Relaxed surfaces of Cs2SSeH2 (Pm)

Miller indices refer to the conventional cell with roughly a = 7.2 Å, b = 5.5 Å, c = 4.7 Å, beta = 101.4°. A slab's termination, or an adsorbate's site, needn't be the most stable one. Unless it was free, the lattice is the bulk crystal's, which may come from another functional.

A (100) slab (4 Cs, 4 H, 2 S and 2 Se atoms), relaxed in r2SCAN+rVV10 with the first 6 atoms held:
12
Lattice="4.7884 0 0 0 5.5208 0 0 0 29.127" pbc="T T F"
Cs 3.882 0 12.674
Se 1.471 2.76 12.83
H 2.499 2.76 13.879
H 1.862 0 15.248
S 2.792 0 16.222
Cs 0.341 2.76 16.324
H 4.269 0 8.044
S 0.008 0 9.281
Cs 2.367 2.76 9.309
Cs 1.924 0 19.695
Se 4.286 2.76 19.817
H 0.283 2.76 21.056

A (100) slab (4 Cs, 4 H, 2 S and 2 Se atoms), relaxed in r2SCAN+rVV10 with the first 6 atoms held:
12
Lattice="4.7884 0 0 0 5.5208 0 0 0 27.0888" pbc="T T F"
H 3.765 0 10.764
S 4.695 0 11.738
Cs 2.244 2.76 11.841
Cs 3.882 0 15.248
Se 1.471 2.76 15.404
H 2.499 2.76 16.453
Cs 0.997 0 8.275
Se 3.406 2.76 8.314
H 4.356 2.76 9.435
H 1.907 0 17.741
S 2.812 0 18.738
Cs 0.393 2.76 18.924

A (11-1) slab (10 Cs, 10 H, 5 S and 5 Se atoms), relaxed in r2SCAN+rVV10 with the first 12 atoms held:
30
Lattice="7.308 0 0 -1.8905 7.3869 0 0 0 31.886" pbc="T T F"
H 2.951 7.314 12.943
S 4.232 1.064 13.327
Cs 0.615 1.15 13.256
Se 5.292 5.45 15.103
Cs 1.627 5.304 15.161
H 4.618 6.682 15.536
H 1.704 0.994 16.4
Cs 4.786 2.217 16.712
S 1.094 2.132 16.784
Cs -1.51 6.372 18.617
Se 2.155 6.517 18.559
H 3.371 0.362 18.992
Se 3.955 3.363 8.161
Cs 0.307 3.085 8.277
H 3.635 4.705 8.662
H 5.485 6.518 9.029
Cs 3.759 0.165 9.912
S 0.066 0.043 10.019
Se 1.158 4.375 11.597
Cs 4.782 4.229 11.659
H 0.361 5.519 12.06
H 5.883 2.061 19.983
Cs 1.615 3.226 20.09
S 5.196 3.214 20.087
Se 0.531 0.254 22.06
Cs 4.193 0.209 22.183
H 1.105 1.362 22.842
S 2.526 4.068 23.3
Cs 6.12 4.188 23.279
H 2.243 4.162 24.61
